Relaxed structures: Fm-3m CoSi2(111) on C2/c Nb2O5(100)

9 cells of CoSi2(111) on 4 of Nb2O5(100), with [1-10] along [001]; the film is strained by −0.2% and −1.5% in the plane and +0.8% along its normal. The learned potential PET-MAD placed the film on the substrate, for up to three pairs of terminations. DFT then relaxed up to 6 Å on each side of the interface, with the rest of the substrate held and the rest of the film rigid, and the same atoms of each slab alone.

The interface (36 Co, 48 Nb, 120 O and 72 Si atoms), relaxed in r2SCAN+rVV10:
276
Lattice="0 11.0894 0 -9.7361 -5.5447 0 0 0 43.2" pbc="T T F"
O -9.595 -0.423 6.701
O -4.726 -0.423 6.701
O -5.008 2.349 6.698
O -0.14 2.349 6.698
O -9.595 5.122 6.701
O -4.726 5.122 6.701
O -5.008 7.894 6.698
O -0.14 7.894 6.698
O -7.405 -3.42 7.483
Nb -8.659 -2.005 7.498
Nb -3.791 -2.005 7.498
O -7.199 -0.649 7.481
O -2.331 -0.649 7.481
Nb -5.954 0.767 7.499
Nb -1.086 0.767 7.499
O -7.405 2.125 7.483
O -2.537 2.125 7.483
Nb -8.659 3.539 7.498
Nb -3.791 3.539 7.498
O -7.199 4.896 7.481
O -2.331 4.896 7.481
Nb -5.954 6.312 7.499
Nb -1.086 6.312 7.499
O -2.537 7.67 7.483
O -9.223 -1.904 9.291
O -4.355 -1.904 9.291
O -5.383 0.87 9.29
O -0.515 0.87 9.29
O -9.223 3.641 9.291
O -4.355 3.641 9.291
O -5.383 6.415 9.29
O -0.515 6.415 9.29
O -7.022 -2.768 10.626
O -7.583 0.005 10.627
O -2.716 0.005 10.627
O -7.022 2.777 10.626
O -2.154 2.777 10.626
O -7.583 5.55 10.627
O -2.716 5.55 10.627
O -2.154 8.322 10.626
Nb -8.552 -1.452 11.028
Nb -3.684 -1.452 11.028
Nb -6.051 1.32 11.028
Nb -1.183 1.32 11.028
Nb -8.552 4.093 11.028
Nb -3.684 4.093 11.028
Nb -6.051 6.865 11.028
Nb -1.183 6.865 11.028
O -9.384 -3.345 11.833
O -5.22 -0.573 11.833
O -9.384 2.2 11.833
O -4.516 2.2 11.833
O -5.22 4.972 11.833
O -0.352 4.972 11.833
O -4.516 7.744 11.833
O -0.352 10.517 11.833
O -7.654 -1.63 12.925
O -6.95 1.142 12.925
O -2.082 1.142 12.925
O -7.654 3.915 12.925
O -2.786 3.915 12.925
O -6.95 6.687 12.925
O -2.082 6.687 12.925
O -2.786 9.459 12.925
Nb -8.477 -3.512 13.741
Nb -6.127 -0.739 13.741
Nb -8.477 2.033 13.741
Nb -3.609 2.033 13.741
Nb -6.127 4.805 13.741
Nb -1.259 4.805 13.741
Nb -3.609 7.578 13.741
Nb -1.259 10.35 13.741
O -9.46 -4.973 14.123
O -5.144 -2.201 14.123
O -9.46 0.571 14.123
O -4.592 0.571 14.123
O -5.144 3.344 14.123
O -0.276 3.344 14.123
O -4.592 6.116 14.123
O -0.276 8.888 14.123
O -7.788 -3.045 15.462
O -6.816 -0.272 15.462
O -1.948 -0.272 15.462
O -7.788 2.5 15.462
O -2.92 2.5 15.462
O -6.816 5.272 15.462
O -1.948 5.272 15.462
O -2.92 8.045 15.462
O -9.46 -1.116 16.802
O -4.592 -1.116 16.802
O -5.144 1.657 16.802
O -0.276 1.657 16.802
O -9.46 4.429 16.802
O -4.592 4.429 16.802
O -5.144 7.201 16.802
O -0.276 7.201 16.802
Nb -8.477 -2.578 17.184
Nb -6.127 0.195 17.184
Nb -1.259 0.195 17.184
Nb -8.477 2.967 17.184
Nb -3.609 2.967 17.184
Nb -6.127 5.74 17.184
Nb -1.259 5.739 17.184
Nb -3.609 8.512 17.184
O -6.95 -1.687 17.999
O -7.654 1.086 17.999
O -2.786 1.086 17.999
O -6.95 3.858 17.999
O -2.082 3.858 17.999
O -7.654 6.63 17.999
O -2.786 6.63 17.999
O -2.082 9.403 17.999
O -9.374 -2.758 19.114
O -5.212 0.039 19.108
O -0.33 0.038 19.095
O -9.38 2.797 19.089
O -4.513 2.789 19.087
O -5.218 5.585 19.071
O -0.361 5.563 19.103
O -4.514 8.35 19.081
Nb -6.055 3.689 19.836
Nb -8.561 -4.605 19.939
Nb -6.057 -1.826 19.884
Nb -1.172 3.704 19.915
Nb -3.69 6.47 19.867
Nb -1.185 9.231 19.858
Nb -8.575 0.927 19.964
Nb -3.684 0.941 19.956
O -7.024 -3.3 20.298
O -2.707 -0.532 20.285
O -6.985 2.233 20.288
O -2.189 2.234 20.313
O -7.535 5.031 20.324
O -2.718 5.026 20.276
O -2.169 7.791 20.328
O -7.548 -0.551 20.36
O -5.123 4.134 21.528
O -5.249 -1.474 21.62
O -9.181 1.433 21.607
O -0.601 4.132 21.64
O -0.494 9.81 21.561
O -9.195 -4.183 21.734
O -4.406 6.888 21.653
O -4.308 1.267 21.781
O -6.893 0.622 22.913
O -7.375 3.373 22.998
O -6.819 6.078 22.989
O -2.713 8.851 23.07
O -7.352 -2.369 23.184
Nb -6.099 -0.964 23.21
Nb -5.917 4.427 23.156
O -2.588 3.113 23.262
O -2.288 5.955 23.273
Nb -3.605 7.233 23.282
Nb -1.101 9.932 23.321
Nb -8.33 -3.976 23.421
O -2.124 0.465 23.465
Nb -3.592 1.644 23.505
Nb -8.446 1.765 23.509
Nb -1.014 4.42 23.532
O -9.375 0.002 23.765
O -0.231 8.341 23.866
O -9.215 5.352 24.135
O -4.696 -0.177 24.313
O -5.053 2.951 24.283
O -9.597 -2.621 24.376
O -4.783 5.709 24.511
O -4.949 8.148 24.523
Si -5.553 6.887 25.57
Si -8.666 5.056 25.778
Si -8.624 -2.372 25.863
Si -5.233 -0.43 25.948
Si -8.548 1.302 26.049
Si -5.324 3.098 25.977
Si -2.032 5.021 26.072
Si -2.012 8.712 26.084
Si -2.109 1.301 26.162
Co -7.524 -4.207 26.436
Co -7.4 -0.592 26.537
Co -7.498 3.228 26.536
Co -4.278 5.093 26.499
Co -4.255 8.626 26.47
Co -1.019 -0.55 26.69
Co -1.017 3.162 26.692
Co -4.201 1.354 26.758
Co -0.975 6.854 26.763
Si -6.426 5.059 27.325
Si -9.617 -4.24 27.352
Si -6.381 -2.429 27.364
Si -9.563 -0.556 27.377
Si -3.199 -0.596 27.392
Si -6.405 1.328 27.357
Si -9.605 3.176 27.404
Si -3.193 3.263 27.386
Si -3.154 6.854 27.384
Si -7.5 -4.229 28.814
Si -4.254 -2.409 28.844
Si -4.267 5.033 28.847
Si -7.461 -0.555 28.867
Si -7.478 3.184 28.867
Si -0.996 3.161 28.939
Si -0.997 -0.541 28.95
Si -4.246 1.31 28.993
Si -0.971 6.856 28.985
Co -6.387 -2.412 29.642
Co -6.411 1.315 29.647
Co -6.4 5.033 29.636
Co -9.639 -4.236 29.655
Co -9.609 -0.553 29.663
Co -3.171 -0.572 29.665
Co -9.621 3.163 29.686
Co -3.163 3.189 29.658
Co -3.153 6.852 29.651
Si -8.527 -2.402 30.438
Si -5.328 -0.551 30.439
Si -2.072 1.306 30.432
Si -5.324 3.173 30.435
Si -8.534 5.01 30.438
Si -2.045 5.013 30.441
Si -5.299 6.85 30.447
Si -2.056 8.69 30.441
Si -8.534 1.305 30.451
Si -9.629 -4.221 31.957
Si -6.384 -2.373 31.957
Si -9.629 -0.525 31.957
Si -3.139 -0.525 31.957
Si -6.384 1.324 31.957
Si -9.629 3.172 31.957
Si -3.139 3.172 31.957
Si -6.384 5.02 31.957
Si -3.139 6.868 31.957
Co -8.537 -2.373 32.744
Co -5.291 -0.525 32.744
Co -8.537 1.323 32.744
Co -2.046 1.323 32.744
Co -5.291 3.171 32.744
Co -8.537 5.019 32.744
Co -2.046 5.019 32.744
Co -5.291 6.868 32.744
Co -2.046 8.716 32.744
Si -7.443 -4.221 33.533
Si -4.197 -2.373 33.533
Si -7.443 -0.525 33.533
Si -0.952 -0.525 33.533
Si -4.197 1.323 33.533
Si -7.443 3.171 33.533
Si -0.952 3.171 33.533
Si -4.197 5.02 33.533
Si -0.952 6.868 33.533
Si -8.538 -2.377 35.039
Si -5.293 -0.528 35.039
Si -8.538 1.32 35.039
Si -2.048 1.32 35.039
Si -5.293 3.168 35.039
Si -8.538 5.016 35.039
Si -2.048 5.016 35.039
Si -5.293 6.865 35.039
Si -2.048 8.713 35.039
Co -7.449 -4.226 35.838
Co -4.204 -2.378 35.838
Co -7.449 -0.53 35.838
Co -0.958 -0.53 35.838
Co -4.204 1.318 35.838
Co -7.449 3.167 35.838
Co -0.958 3.167 35.838
Co -4.204 5.015 35.838
Co -0.958 6.863 35.838
Si -9.604 -4.223 36.468
Si -6.358 -2.375 36.468
Si -9.604 -0.527 36.468
Si -3.113 -0.527 36.468
Si -6.358 1.322 36.468
Si -9.604 3.17 36.468
Si -3.113 3.17 36.468
Si -6.358 5.018 36.468
Si -3.113 6.866 36.468

The strained slab of Fm-3m CoSi2(111) alone (36 Co and 72 Si atoms), relaxed in r2SCAN+rVV10:
108
Lattice="0 11.0894 0 -9.7361 -5.5447 0 0 0 24" pbc="T T F"
Si -8.629 -2.48 6.719
Si -5.384 -0.632 6.719
Si -8.629 1.216 6.719
Si -2.139 1.216 6.719
Si -5.384 3.064 6.719
Si -8.629 4.913 6.719
Si -2.139 4.913 6.719
Si -5.384 6.761 6.719
Si -2.139 8.609 6.719
Co -7.541 -0.637 7.393
Co -4.296 1.211 7.393
Co -7.541 3.059 7.393
Co -1.05 3.059 7.393
Co -4.296 4.908 7.393
Co -7.541 6.756 7.393
Co -1.05 6.756 7.393
Co -4.296 8.604 7.393
Co -1.05 10.452 7.393
Si -9.697 -4.336 8.168
Si -6.451 -2.487 8.168
Si -9.697 -0.639 8.168
Si -3.206 -0.639 8.168
Si -6.451 1.209 8.168
Si -9.697 3.057 8.168
Si -3.206 3.057 8.168
Si -6.451 4.905 8.168
Si -3.206 6.754 8.168
Si -7.545 -0.639 9.682
Si -4.3 1.209 9.682
Si -7.545 3.057 9.682
Si -1.055 3.057 9.682
Si -4.3 4.906 9.682
Si -7.545 6.754 9.682
Si -1.055 6.754 9.682
Si -4.3 8.602 9.682
Si -1.055 10.45 9.682
Co -9.701 -4.341 10.469
Co -6.456 -2.493 10.469
Co -9.701 -0.645 10.469
Co -3.21 -0.645 10.469
Co -6.456 1.204 10.469
Co -9.701 3.052 10.469
Co -3.21 3.052 10.469
Co -6.456 4.9 10.469
Co -3.21 6.748 10.469
Si -8.61 -2.498 11.228
Si -5.364 -0.65 11.228
Si -8.61 1.199 11.228
Si -2.119 1.199 11.228
Si -5.364 3.047 11.228
Si -8.61 4.895 11.228
Si -2.119 4.895 11.228
Si -5.364 6.743 11.228
Si -2.119 8.591 11.228
Si -9.678 -4.316 12.755
Si -6.433 -2.467 12.755
Si -9.678 -0.619 12.755
Si -3.188 -0.619 12.755
Si -6.433 1.229 12.755
Si -9.678 3.077 12.755
Si -3.188 3.077 12.755
Si -6.433 4.925 12.755
Si -3.188 6.774 12.755
Co -8.586 -2.468 13.542
Co -5.34 -0.62 13.542
Co -8.586 1.228 13.542
Co -2.095 1.228 13.542
Co -5.34 3.077 13.542
Co -8.586 4.925 13.542
Co -2.095 4.925 13.542
Co -5.34 6.773 13.542
Co -2.095 8.621 13.542
Si -7.492 -0.619 14.332
Si -4.246 1.229 14.332
Si -7.492 3.077 14.332
Si -1.001 3.077 14.332
Si -4.246 4.925 14.332
Si -7.492 6.773 14.332
Si -1.001 6.773 14.332
Si -4.246 8.622 14.332
Si -1.001 10.47 14.332
Si -8.588 -2.471 15.838
Si -5.342 -0.623 15.838
Si -8.588 1.225 15.838
Si -2.097 1.225 15.838
Si -5.342 3.074 15.838
Si -8.588 4.922 15.838
Si -2.097 4.922 15.838
Si -5.342 6.77 15.838
Si -2.097 8.618 15.838
Co -7.498 -0.625 16.636
Co -4.253 1.224 16.636
Co -7.498 3.072 16.636
Co -1.007 3.072 16.636
Co -4.253 4.92 16.636
Co -7.498 6.768 16.636
Co -1.007 6.768 16.636
Co -4.253 8.617 16.636
Co -1.007 10.465 16.636
Si -9.653 -4.318 17.266
Si -6.407 -2.469 17.266
Si -9.653 -0.621 17.266
Si -3.162 -0.621 17.266
Si -6.407 1.227 17.266
Si -9.653 3.075 17.266
Si -3.162 3.075 17.266
Si -6.407 4.924 17.266
Si -3.162 6.772 17.266
